Relaxed structures: Rh6SnSb

One point defect at a time was put into Rh6SnSb: Rh vacancy; Sn vacancy. The perfect cell has 32 atoms. Its lattice was held, and the atoms relaxed.

A neutral Rh vacancy in Rh6SnSb (Fm-3m), 32-atom cell, relaxed in r2SCAN:
{"group": "Cmmm", "cell": {"a": 11.103, "b": 11.103, "c": 7.851}, "sites": [["Rh", "2b", 0, 0.5, 0], ["Rh", "2c", 0, 0.5, 0.5], ["Rh", "2d", 0, 0, 0.5], ["Rh", "4e", 0.25, 0.25, 0], ["Rh", "4f", 0.25, 0.25, 0.5], ["Rh", "16r", 0.1239, 0.3752, 0.2494], ["Rh", "16r", 0.1257, 0.1245, 0.2515], ["Sb", "4g", 0.2464, 0, 0], ["Sb", "4j", 0, 0.2505, 0.5], ["Sn", "4h", 0.2487, 0.5, 0.5], ["Sn", "4i", 0, 0.2441, 0]]}

A neutral Rh vacancy in Rh6SnSb (Fm-3m), 32-atom cell, relaxed in PBEsol:
{"group": "Cmmm", "cell": {"a": 11.047, "b": 11.047, "c": 7.812}, "sites": [["Rh", "2b", 0, 0.5, 0], ["Rh", "2c", 0, 0.5, 0.5], ["Rh", "2d", 0, 0, 0.5], ["Rh", "4e", 0.25, 0.25, 0], ["Rh", "4f", 0.25, 0.25, 0.5], ["Rh", "16r", 0.124, 0.3751, 0.249], ["Rh", "16r", 0.1255, 0.1245, 0.2518], ["Sb", "4g", 0.2454, 0, 0], ["Sb", "4j", 0, 0.2506, 0.5], ["Sn", "4h", 0.2486, 0.5, 0.5], ["Sn", "4i", 0, 0.2433, 0]]}

A neutral Sn vacancy in Rh6SnSb (Fm-3m), 32-atom cell, relaxed in r2SCAN:
{"group": "Pm-3m", "cell": {"a": 7.851}, "sites": [["Rh", "12i", 0, 0.2462, 0.2462], ["Rh", "12j", 0.2485, 0.2485, 0.5], ["Sb", "1b", 0.5, 0.5, 0.5], ["Sb", "3d", 0, 0, 0.5], ["Sn", "3c", 0, 0.5, 0.5]]}

A neutral Sn vacancy in Rh6SnSb (Fm-3m), 32-atom cell, relaxed in PBEsol:
{"group": "Pm-3m", "cell": {"a": 7.812}, "sites": [["Rh", "12i", 0, 0.2451, 0.2451], ["Rh", "12j", 0.2486, 0.2486, 0.5], ["Sb", "1b", 0.5, 0.5, 0.5], ["Sb", "3d", 0, 0, 0.5], ["Sn", "3c", 0, 0.5, 0.5]]}
